Relaxed structures: I4/mcm Nb5Ge3(101) on Fm-3m K2Te(111)

2 cells of Nb5Ge3(101) on 4 of K2Te(111), with [010] along [1-21]; the film is strained by +1.1% and −2.0% in the plane and +0.4% along its normal. The learned potential PET-MAD placed the film on the substrate, for up to three pairs of terminations. DFT then relaxed up to 6 Å on each side of the interface, with the rest of the substrate held and the rest of the film rigid, and the same atoms of each slab alone.

The interface (36 Ge, 32 K, 60 Nb and 16 Te atoms), relaxed in r2SCAN+rVV10:
144
Lattice="0 9.9585 0 -11.4991 0 0 0 0 44.8" pbc="T T F"
K -5.751 3.322 7.145
K -0.001 3.322 7.145
K -8.625 8.302 7.145
K -2.876 8.302 7.145
Te -5.75 0.001 8.251
Te 0 0.001 8.251
Te -8.624 4.98 8.251
Te -2.875 4.98 8.251
K -8.616 1.669 9.464
K -2.867 1.669 9.464
K -11.491 6.648 9.464
K -5.741 6.648 9.464
K -5.75 0 11.798
K 0 0 11.798
K -8.624 4.979 11.798
K -2.875 4.979 11.798
Te -8.624 1.66 12.971
Te -2.875 1.66 12.971
Te -5.75 6.639 12.971
Te 0 6.639 12.971
K -5.75 3.32 14.145
K 0 3.32 14.145
K -8.624 8.299 14.145
K -2.875 8.299 14.145
K -8.624 1.66 16.492
K -2.875 1.66 16.492
K -5.75 6.639 16.492
K 0 6.639 16.492
Te -5.75 3.32 17.666
Te 0 3.32 17.666
Te -8.624 8.299 17.666
Te -2.875 8.299 17.666
K -5.75 0 18.84
K 0 0 18.84
K -8.624 4.979 18.84
K -2.875 4.979 18.84
K -0.077 3.352 21.189
K -8.554 8.35 21.171
K -5.756 3.301 21.385
K -2.758 8.264 21.496
Te -8.974 5.118 22.093
Te -11.194 9.945 22.065
K -6.026 6.543 22.299
Te -2.934 4.91 22.435
Te -5.596 0.065 22.503
K -8.505 1.884 22.578
K -2.5 1.577 22.77
K -0.092 6.833 23.176
Ge -10.919 2.606 24.832
Ge -6.966 4.042 24.89
Nb -1.494 4.198 24.962
Ge -5.082 7.446 25.03
Nb -7.051 9.199 24.991
Ge -1.495 9.156 24.959
Nb -4.476 4.893 25.083
Nb -10.345 9.939 25.053
Nb -9.537 4.823 25.182
Nb -4.116 9.836 25.338
Ge -9.239 7.51 25.421
Ge -3.59 2.485 25.613
Nb -8.528 1.917 25.961
Nb -2.662 6.926 26.005
Nb -1.273 1.433 26.488
Nb -7.042 6.368 26.488
Ge -0.387 5.796 26.817
Ge -6.249 0.847 27.003
Nb -11.427 8.389 27.154
Nb -5.647 3.418 27.263
Ge -8.227 4.155 27.325
Nb -2.499 4.201 27.325
Nb -8.29 9.154 27.299
Ge -2.506 9.181 27.351
Nb -10.881 3.431 27.494
Nb -5.162 8.43 27.537
Ge -10.436 0.817 27.77
Ge -4.668 5.811 27.793
Nb -9.568 6.381 28.102
Nb -3.837 1.4 28.164
Nb -2.425 6.936 28.842
Nb -8.205 1.943 28.868
Ge -1.601 2.525 29.238
Ge -7.366 7.505 29.23
Nb -6.835 4.933 29.534
Nb -1.085 9.908 29.532
Ge -9.441 4.185 29.634
Nb -3.687 4.156 29.649
Nb -9.442 9.141 29.633
Ge -3.692 9.152 29.66
Nb -0.56 4.92 29.766
Nb -6.329 9.895 29.79
Ge -5.809 2.526 30.039
Ge -0.059 7.505 30.039
Nb -10.743 1.948 30.447
Nb -4.993 6.927 30.447
Nb -3.592 1.413 31.149
Nb -9.342 6.392 31.149
Ge -8.526 0.837 31.555
Ge -2.777 5.816 31.555
Nb -8.02 3.417 31.818
Nb -2.271 8.396 31.818
Ge -10.629 4.173 31.943
Nb -4.876 4.173 31.945
Nb -10.625 9.152 31.945
Ge -4.879 9.152 31.943
Nb -1.739 3.419 32.072
Nb -7.488 8.398 32.072
Ge -1.226 0.837 32.335
Ge -6.976 5.816 32.335
Nb -6.165 1.42 32.715
Nb -0.416 6.399 32.715
Nb -10.525 1.957 33.472
Nb -4.775 6.937 33.472
Ge -3.947 2.535 33.809
Ge -9.696 7.514 33.809
Nb -9.195 4.94 34.077
Nb -3.445 9.92 34.077
Ge -0.34 4.193 34.233
Ge -6.089 9.173 34.233
Nb -6.053 4.17 34.267
Nb -0.303 9.15 34.267
Nb -2.884 4.924 34.428
Nb -8.634 9.903 34.428
Ge -8.124 2.554 34.529
Ge -2.374 7.533 34.529
Nb -1.592 2.004 35.077
Nb -7.341 6.984 35.077
Nb -5.926 1.429 35.691
Nb -0.176 6.408 35.691
Ge -10.878 0.79 36.174
Nb -10.336 3.438 36.236
Ge -5.128 5.769 36.174
Nb -4.587 8.418 36.236
Nb -3.945 3.421 36.489
Nb -9.695 8.401 36.489
Nb -7.343 4.098 36.605
Nb -1.593 9.078 36.605
Ge -3.557 0.828 36.879
Ge -1.393 4.277 36.919
Ge -9.307 5.807 36.879
Ge -7.143 9.256 36.919
Nb -8.462 1.509 37.014
Nb -2.713 6.488 37.014
Nb -1.287 1.859 37.681
Nb -7.036 6.839 37.681

The strained slab of I4/mcm Nb5Ge3(101) alone (36 Ge and 60 Nb atoms), relaxed in r2SCAN+rVV10:
96
Lattice="0 9.9585 0 -11.4991 0 0 0 0 25.92" pbc="T T F"
Ge -10.845 2.601 6.503
Ge -5.095 7.58 6.503
Ge -7.177 4.115 6.644
Ge -1.427 9.094 6.644
Nb -10.376 0.015 6.838
Nb -1.383 4.251 6.752
Nb -4.626 4.994 6.838
Nb -7.133 9.23 6.752
Nb -9.812 4.923 7.125
Nb -4.062 9.902 7.125
Ge -3.525 2.576 7.178
Ge -9.275 7.554 7.178
Nb -8.463 1.938 7.634
Nb -2.713 6.918 7.634
Nb -1.268 1.446 8.144
Nb -7.018 6.425 8.144
Ge -6.24 0.867 8.739
Ge -0.49 5.846 8.739
Nb -5.634 3.443 8.921
Nb -11.383 8.422 8.921
Ge -8.22 4.188 9.044
Nb -2.525 4.194 9.039
Nb -8.274 9.173 9.039
Ge -2.47 9.167 9.044
Nb -10.89 3.462 9.204
Nb -5.14 8.441 9.203
Ge -10.43 0.858 9.499
Ge -4.681 5.837 9.499
Nb -3.821 1.42 9.825
Nb -9.57 6.399 9.825
Nb -8.197 1.963 10.579
Nb -2.448 6.943 10.579
Ge -1.617 2.537 10.957
Ge -7.366 7.516 10.957
Nb -6.849 4.942 11.248
Nb -1.099 9.921 11.248
Ge -9.457 4.2 11.355
Nb -3.699 4.179 11.361
Nb -9.448 9.159 11.361
Ge -3.707 9.179 11.355
Nb -0.585 4.932 11.505
Nb -6.335 9.911 11.504
Ge -5.817 2.544 11.756
Ge -0.067 7.523 11.756
Nb -10.751 1.965 12.164
Nb -5.001 6.945 12.164
Nb -3.6 1.43 12.866
Nb -9.35 6.41 12.866
Ge -8.534 0.854 13.272
Ge -2.785 5.833 13.272
Nb -8.028 3.434 13.535
Nb -2.279 8.414 13.535
Ge -10.637 4.19 13.66
Nb -4.884 4.19 13.662
Nb -10.633 9.17 13.662
Ge -4.887 9.169 13.66
Nb -1.747 3.436 13.789
Nb -7.496 8.416 13.789
Ge -1.234 0.854 14.052
Ge -6.984 5.833 14.052
Nb -6.173 1.437 14.432
Nb -0.424 6.417 14.432
Nb -10.533 1.975 15.189
Nb -4.783 6.954 15.189
Ge -3.955 2.553 15.526
Ge -9.704 7.532 15.526
Nb -9.203 4.958 15.794
Nb -3.453 9.937 15.794
Nb -6.061 4.188 15.984
Ge -0.348 4.211 15.95
Ge -6.097 9.19 15.95
Nb -0.311 9.167 15.984
Nb -2.892 4.941 16.145
Nb -8.642 9.92 16.145
Ge -8.132 2.571 16.246
Ge -2.382 7.551 16.246
Nb -1.599 2.022 16.794
Nb -7.349 7.001 16.794
Nb -5.934 1.446 17.408
Nb -0.184 6.425 17.408
Ge -10.886 0.807 17.891
Ge -5.136 5.786 17.891
Nb -10.344 3.456 17.953
Nb -4.595 8.435 17.953
Nb -3.953 3.439 18.206
Nb -9.703 8.418 18.206
Nb -7.351 4.116 18.322
Nb -1.601 9.095 18.322
Ge -3.565 0.845 18.596
Ge -1.401 4.294 18.636
Ge -9.315 5.824 18.596
Ge -7.151 9.273 18.636
Nb -8.47 1.526 18.731
Nb -2.721 6.505 18.731
Nb -1.295 1.877 19.398
Nb -7.044 6.856 19.398

The interface (36 Ge, 32 K, 60 Nb and 16 Te atoms), relaxed in r2SCAN+rVV10:
144
Lattice="0 9.9585 0 -11.4991 0 0 0 0 44.8" pbc="T T F"
K -5.751 3.322 6.933
K -0.001 3.322 6.933
K -8.625 8.302 6.933
K -2.876 8.302 6.933
Te -5.75 0.001 8.038
Te 0 0.001 8.038
Te -8.624 4.98 8.038
Te -2.875 4.98 8.038
K -8.616 1.669 9.252
K -2.867 1.669 9.252
K -11.491 6.648 9.252
K -5.741 6.648 9.252
K -5.75 0 11.585
K 0 0 11.585
K -8.624 4.979 11.585
K -2.875 4.979 11.585
Te -8.624 1.66 12.759
Te -2.875 1.66 12.759
Te -5.75 6.639 12.759
Te 0 6.639 12.759
K -5.75 3.32 13.933
K 0 3.32 13.933
K -8.624 8.299 13.933
K -2.875 8.299 13.933
K -8.624 1.66 16.28
K -2.875 1.66 16.28
K -5.75 6.639 16.28
K 0 6.639 16.28
Te -5.75 3.32 17.454
Te 0 3.32 17.454
Te -8.624 8.299 17.454
Te -2.875 8.299 17.454
K -5.75 0 18.627
K 0 0 18.627
K -8.624 4.979 18.627
K -2.875 4.979 18.627
K -11.489 3.517 20.98
K -2.869 8.423 20.982
K -5.538 3.103 21.103
K -8.54 8.16 21.623
Te -11.197 0.103 21.788
Te -3.014 4.96 22.039
Te -5.337 0.146 22.878
K -8.414 1.747 23.073
K -1.975 1.862 23.205
K -0.915 7.142 23.305
Te -9.379 5.079 23.412
K -5.839 6.328 23.515
Nb -4.435 1.632 25.306
Nb -9.959 6.801 25.602
Ge -5.602 3.969 25.714
Ge -11.353 9.02 25.743
Ge -3.48 7.285 25.758
Nb -5.349 9.137 25.824
Ge -9.319 2.242 25.924
Nb -11.132 4.133 25.85
Nb -3.029 4.653 25.943
Nb -8.768 9.587 26.111
Nb -8.228 4.653 26.257
Ge -7.514 7.296 26.33
Nb -2.489 9.647 26.32
Ge -1.976 2.302 26.359
Nb -6.822 1.774 26.83
Nb -1.083 6.744 26.848
Nb -11.243 1.218 27.425
Nb -5.401 6.158 27.369
Ge -4.633 0.663 27.945
Ge -10.41 5.621 27.997
Nb -4.096 3.257 28.098
Nb -0.97 3.976 28.167
Nb -9.87 8.248 28.155
Nb -6.713 8.993 28.199
Ge -6.657 3.977 28.258
Ge -0.915 8.953 28.286
Nb -3.579 8.221 28.443
Nb -9.333 3.245 28.469
Ge -8.833 0.665 28.725
Ge -3.061 5.626 28.671
Nb -7.968 6.193 29.014
Nb -2.236 1.223 29.079
Nb -6.595 1.779 29.793
Nb -0.86 6.754 29.81
Ge -5.773 7.351 30.139
Ge -0.024 2.376 30.15
Nb -5.254 4.774 30.441
Nb -11.017 9.758 30.481
Ge -7.865 4.008 30.571
Nb -2.114 4.006 30.572
Nb -7.863 8.985 30.572
Ge -2.115 8.987 30.571
Nb -10.471 4.763 30.698
Nb -4.722 9.742 30.698
Ge -4.212 2.365 30.962
Ge -9.961 7.344 30.962
Nb -9.145 1.787 31.37
Nb -3.396 6.766 31.37
Nb -1.995 1.252 32.072
Nb -7.744 6.231 32.072
Ge -6.929 0.675 32.478
Ge -1.179 5.654 32.478
Nb -6.423 3.256 32.741
Nb -0.673 8.235 32.741
Ge -9.032 4.011 32.867
Nb -3.279 4.012 32.869
Nb -9.028 8.991 32.869
Ge -3.282 8.991 32.867
Nb -0.141 3.258 32.996
Nb -5.891 8.237 32.996
Ge -11.114 0.681 33.268
Ge -5.365 5.66 33.268
Nb -4.551 1.267 33.641
Nb -10.301 6.246 33.641
Nb -8.93 1.814 34.416
Nb -3.18 6.793 34.416
Ge -2.313 2.392 34.737
Ge -8.063 7.371 34.737
Nb -7.574 4.791 34.959
Nb -1.824 9.77 34.959
Ge -10.246 4.039 35.145
Ge -4.496 9.019 35.145
Nb -4.436 4.035 35.243
Nb -10.185 9.015 35.243
Ge -6.503 2.413 35.432
Nb -1.302 4.793 35.363
Ge -0.753 7.392 35.432
Nb -7.051 9.772 35.363
Nb -11.462 1.837 36.043
Nb -5.712 6.816 36.043
Nb -4.318 1.282 36.585
Nb -10.067 6.261 36.585
Nb -8.667 3.307 37.115
Nb -2.917 8.286 37.115
Ge -9.314 0.693 37.216
Ge -3.565 5.672 37.216
Nb -2.36 3.349 37.393
Nb -8.109 8.328 37.393
Nb -5.766 3.902 37.536
Nb -0.017 8.881 37.536
Ge -1.916 0.718 37.615
Ge -7.665 5.697 37.615
Ge -11.261 4.025 37.679
Ge -5.511 9.004 37.679
Nb -6.822 1.298 37.88
Nb -1.072 6.278 37.88

The strained slab of I4/mcm Nb5Ge3(101) alone (36 Ge and 60 Nb atoms), relaxed in r2SCAN+rVV10:
96
Lattice="0 9.9585 0 -11.4991 0 0 0 0 25.6" pbc="T T F"
Nb -4.338 1.741 6.609
Nb -10.087 6.721 6.609
Ge -9.273 2.304 6.847
Ge -5.638 4.025 6.783
Ge -3.524 7.283 6.848
Ge -11.388 9.004 6.783
Nb -11.144 4.153 6.998
Nb -5.395 9.133 6.998
Nb -3.049 4.648 7.13
Nb -8.798 9.627 7.131
Ge -1.854 2.307 7.356
Nb -8.261 4.669 7.398
Ge -7.604 7.287 7.356
Nb -2.512 9.648 7.398
Nb -6.842 1.78 7.906
Nb -1.092 6.759 7.906
Nb -11.194 1.193 8.455
Nb -5.444 6.173 8.455
Ge -4.667 0.651 9.088
Ge -10.416 5.631 9.088
Nb -4.118 3.243 9.176
Nb -9.868 8.223 9.177
Ge -6.651 3.977 9.35
Nb -0.978 3.978 9.258
Nb -6.727 8.958 9.258
Ge -0.902 8.956 9.35
Nb -9.327 3.245 9.536
Nb -3.578 8.224 9.537
Ge -8.833 0.653 9.775
Ge -3.083 5.633 9.775
Nb -2.217 1.211 10.127
Nb -7.967 6.191 10.127
Nb -6.613 1.774 10.892
Nb -0.863 6.753 10.892
Ge -0.027 2.374 11.232
Ge -5.776 7.353 11.232
Nb -5.268 4.779 11.549
Nb -11.017 9.759 11.549
Ge -7.867 4.008 11.653
Nb -2.116 4.006 11.654
Nb -7.866 8.985 11.654
Ge -2.118 8.988 11.653
Nb -10.474 4.763 11.78
Nb -4.724 9.743 11.78
Ge -4.214 2.365 12.044
Ge -9.964 7.345 12.044
Nb -9.148 1.787 12.452
Nb -3.398 6.766 12.452
Nb -1.997 1.252 13.154
Nb -7.747 6.231 13.154
Ge -6.931 0.675 13.56
Ge -1.182 5.655 13.56
Nb -6.426 3.256 13.823
Nb -0.676 8.235 13.823
Ge -9.034 4.012 13.949
Ge -3.285 8.991 13.949
Nb -3.281 4.012 13.951
Nb -9.031 8.991 13.951
Nb -0.144 3.258 14.078
Nb -5.894 8.237 14.078
Ge -11.117 0.681 14.35
Ge -5.367 5.66 14.35
Nb -4.554 1.267 14.723
Nb -10.303 6.246 14.723
Nb -8.933 1.814 15.498
Nb -3.183 6.794 15.498
Ge -2.316 2.392 15.819
Ge -8.065 7.371 15.819
Nb -7.576 4.791 16.041
Nb -1.827 9.771 16.041
Ge -10.248 4.04 16.227
Ge -4.499 9.019 16.227
Nb -4.438 4.036 16.325
Nb -10.188 9.015 16.325
Nb -1.305 4.793 16.445
Nb -7.054 9.772 16.445
Ge -6.505 2.414 16.514
Ge -0.756 7.393 16.514
Nb -11.464 1.837 17.125
Nb -5.715 6.816 17.125
Nb -4.32 1.282 17.667
Nb -10.07 6.262 17.667
Nb -8.67 3.307 18.197
Nb -2.92 8.287 18.197
Ge -9.317 0.693 18.298
Ge -3.567 5.672 18.298
Nb -2.362 3.349 18.475
Nb -8.112 8.328 18.475
Nb -5.769 3.902 18.618
Nb -0.019 8.881 18.618
Ge -1.918 0.718 18.697
Ge -7.668 5.697 18.697
Ge -11.264 4.025 18.761
Ge -5.514 9.004 18.761
Nb -6.825 1.299 18.962
Nb -1.075 6.278 18.962

The interface (36 Ge, 32 K, 60 Nb and 16 Te atoms), relaxed in r2SCAN+rVV10:
144
Lattice="0 9.9585 0 -11.4991 0 0 0 0 44.8" pbc="T T F"
K -5.751 3.322 7.062
K -0.001 3.322 7.062
K -8.625 8.302 7.062
K -2.876 8.302 7.062
Te -5.75 0.001 8.168
Te 0 0.001 8.168
Te -8.624 4.98 8.168
Te -2.875 4.98 8.168
K -8.616 1.669 9.381
K -2.867 1.669 9.381
K -11.491 6.648 9.381
K -5.741 6.648 9.381
K -5.75 0 11.715
K 0 0 11.715
K -8.624 4.979 11.715
K -2.875 4.979 11.715
Te -8.624 1.66 12.888
Te -2.875 1.66 12.888
Te -5.75 6.639 12.888
Te 0 6.639 12.888
K -5.75 3.32 14.062
K 0 3.32 14.062
K -8.624 8.299 14.062
K -2.875 8.299 14.062
K -8.624 1.66 16.409
K -2.875 1.66 16.409
K -5.75 6.639 16.409
K 0 6.639 16.409
Te -5.75 3.32 17.583
Te 0 3.32 17.583
Te -8.624 8.299 17.583
Te -2.875 8.299 17.583
K -5.75 0 18.757
K 0 0 18.757
K -8.624 4.979 18.757
K -2.875 4.979 18.757
K -0.329 2.95 20.978
K -2.696 8.094 20.975
K -8.66 8.344 21.145
K -5.839 3.527 21.176
Te -2.802 4.843 21.993
Te -0.165 9.717 22.41
Te -6.439 0.458 22.495
K -3.229 1.397 22.898
Te -7.92 5.489 22.963
K -11.222 6.347 23.031
K -9.455 2.426 23.143
K -5.023 7.266 23.187
Nb -2.533 4.513 24.843
Nb -8.099 9.508 24.833
Nb -6.845 4.216 25.341
Nb -1.026 9.213 25.321
Ge -0.212 3.511 25.625
Ge -2.376 6.932 25.647
Ge -8.097 1.914 25.841
Nb -7.906 6.704 25.847
Nb -5.57 1.096 25.927
Ge -5.965 8.443 25.886
Nb -2.163 1.778 25.987
Nb -11.364 6.082 26.194
Nb -10.692 1.11 26.341
Ge -10.122 8.422 26.294
Ge -4.423 3.441 26.392
Nb -4.92 6.045 26.388
Nb -3.542 9.076 26.817
Nb -9.334 4.075 26.89
Nb -2.194 4.667 27.534
Nb -7.951 9.591 27.535
Ge -1.359 0.195 27.987
Ge -7.135 5.203 27.982
Nb -6.582 2.597 28.131
Nb -0.869 7.561 28.166
Nb -3.441 1.838 28.282
Ge -9.146 1.865 28.33
Nb -9.216 6.82 28.266
Ge -3.413 6.874 28.325
Nb -0.297 2.594 28.495
Nb -6.074 7.577 28.553
Ge -5.552 0.215 28.694
Ge -11.31 5.18 28.784
Nb -4.726 4.612 29.132
Nb -10.469 9.595 29.12
Nb -9.076 4.064 29.848
Nb -3.349 9.061 29.848
Ge -2.519 3.471 30.239
Ge -8.273 8.446 30.235
Nb -7.749 1.078 30.502
Nb -1.999 6.057 30.502
Ge -10.358 1.832 30.63
Nb -4.607 1.834 30.631
Nb -10.356 6.813 30.631
Ge -4.608 6.811 30.63
Nb -1.465 1.077 30.757
Nb -7.215 6.056 30.757
Ge -6.704 3.475 31.021
Ge -0.955 8.454 31.021
Nb -0.139 4.053 31.429
Nb -5.889 9.032 31.429
Nb -4.488 4.588 32.131
Nb -10.237 9.567 32.131
Ge -3.672 0.185 32.537
Ge -9.422 5.165 32.537
Nb -8.916 2.584 32.8
Nb -3.166 7.563 32.8
Nb -5.781 1.813 32.935
Ge -0.041 1.838 32.915
Ge -5.79 6.817 32.915
Nb -0.032 6.792 32.935
Nb -2.648 2.585 33.056
Nb -8.398 7.564 33.056
Ge -7.874 0.175 33.312
Ge -2.125 5.154 33.312
Nb -7.05 4.582 33.712
Nb -1.3 9.562 33.712
Nb -11.424 4.021 34.46
Nb -5.675 9 34.46
Ge -4.801 3.473 34.782
Ge -10.55 8.453 34.782
Nb -10.11 1.082 35.048
Nb -4.361 6.062 35.048
Nb -6.963 1.828 35.238
Ge -1.263 1.816 35.211
Ge -7.013 6.795 35.211
Nb -1.213 6.808 35.238
Nb -3.831 1.065 35.357
Nb -9.581 6.044 35.357
Ge -9.01 3.462 35.577
Ge -3.26 8.441 35.577
Nb -2.48 4.069 36.135
Nb -8.23 9.048 36.135
Nb -6.76 4.519 36.653
Nb -1.01 9.498 36.653
Ge -5.914 0.164 37.038
Ge -0.165 5.143 37.038
Nb -11.179 2.536 37.182
Nb -5.43 7.515 37.182
Nb -4.906 2.606 37.435
Nb -10.656 7.586 37.435
Nb -8.064 1.816 37.51
Nb -2.315 6.795 37.51
Ge -2.292 1.762 37.577
Ge -8.042 6.741 37.577
Ge -10.139 0.22 37.771
Ge -4.389 5.199 37.771

The strained slab of I4/mcm Nb5Ge3(101) alone (36 Ge and 60 Nb atoms), relaxed in r2SCAN+rVV10:
96
Lattice="0 9.9585 0 -11.4991 0 0 0 0 25.92" pbc="T T F"
Nb -2.494 4.444 6.527
Nb -8.243 9.424 6.527
Nb -6.893 4.173 7.14
Nb -1.143 9.151 7.141
Ge -8.161 1.888 7.284
Ge -0.201 3.464 7.274
Ge -2.412 6.867 7.283
Ge -5.95 8.442 7.274
Nb -2.19 1.736 7.597
Nb -7.94 6.715 7.597
Nb -5.589 1.083 7.684
Nb -11.339 6.063 7.683
Nb -10.726 1.112 7.986
Ge -4.454 3.458 8.008
Nb -4.976 6.091 7.986
Ge -10.202 8.438 8.007
Nb -9.35 4.055 8.488
Nb -3.6 9.034 8.488
Nb -2.224 4.627 9.121
Nb -7.973 9.607 9.12
Ge -1.428 0.21 9.673
Nb -6.657 2.582 9.729
Ge -7.177 5.19 9.672
Nb -0.908 7.561 9.728
Nb -3.495 1.842 9.903
Ge -9.189 1.857 9.949
Nb -9.245 6.821 9.903
Ge -3.439 6.837 9.949
Nb -0.34 2.593 10.141
Nb -6.09 7.572 10.141
Ge -5.594 0.204 10.357
Ge -11.343 5.183 10.357
Nb -4.761 4.608 10.755
Nb -10.511 9.587 10.755
Nb -9.131 4.062 11.489
Nb -3.382 9.042 11.489
Ge -2.564 3.462 11.869
Ge -8.314 8.441 11.869
Nb -7.79 1.069 12.128
Nb -2.041 6.048 12.128
Ge -10.399 1.823 12.256
Nb -4.648 1.825 12.257
Nb -10.398 6.804 12.257
Ge -4.65 6.802 12.256
Nb -1.507 1.068 12.383
Nb -7.256 6.047 12.383
Ge -6.746 3.466 12.647
Ge -0.997 8.445 12.647
Nb -0.181 4.044 13.055
Nb -5.93 9.023 13.055
Nb -4.529 4.579 13.757
Nb -10.279 9.558 13.757
Ge -3.714 0.176 14.163
Ge -9.463 5.156 14.163
Nb -8.957 2.575 14.426
Nb -3.208 7.554 14.426
Ge -0.083 1.829 14.541
Ge -5.832 6.808 14.541
Nb -5.823 1.804 14.561
Nb -0.073 6.783 14.561
Nb -2.69 2.576 14.682
Nb -8.439 7.555 14.682
Ge -7.916 0.166 14.938
Ge -2.167 5.145 14.938
Nb -7.092 4.573 15.339
Nb -1.342 9.553 15.339
Nb -11.466 4.012 16.087
Nb -5.716 8.991 16.087
Ge -4.842 3.464 16.408
Ge -10.592 8.444 16.408
Nb -10.152 1.073 16.675
Nb -4.402 6.053 16.675
Ge -1.305 1.807 16.837
Ge -7.054 6.786 16.837
Nb -7.005 1.819 16.865
Nb -1.255 6.799 16.865
Nb -3.873 1.056 16.984
Nb -9.622 6.035 16.984
Ge -9.052 3.453 17.204
Ge -3.302 8.432 17.204
Nb -2.522 4.06 17.762
Nb -8.271 9.039 17.762
Nb -6.801 4.51 18.28
Nb -1.052 9.489 18.28
Ge -5.956 0.155 18.664
Ge -0.206 5.134 18.664
Nb -11.221 2.527 18.808
Nb -5.471 7.506 18.808
Nb -8.106 1.807 19.136
Nb -4.948 2.597 19.062
Nb -2.356 6.786 19.136
Nb -10.697 7.577 19.062
Ge -2.334 1.753 19.203
Ge -8.083 6.732 19.203
Ge -10.18 0.211 19.398
Ge -4.431 5.191 19.398
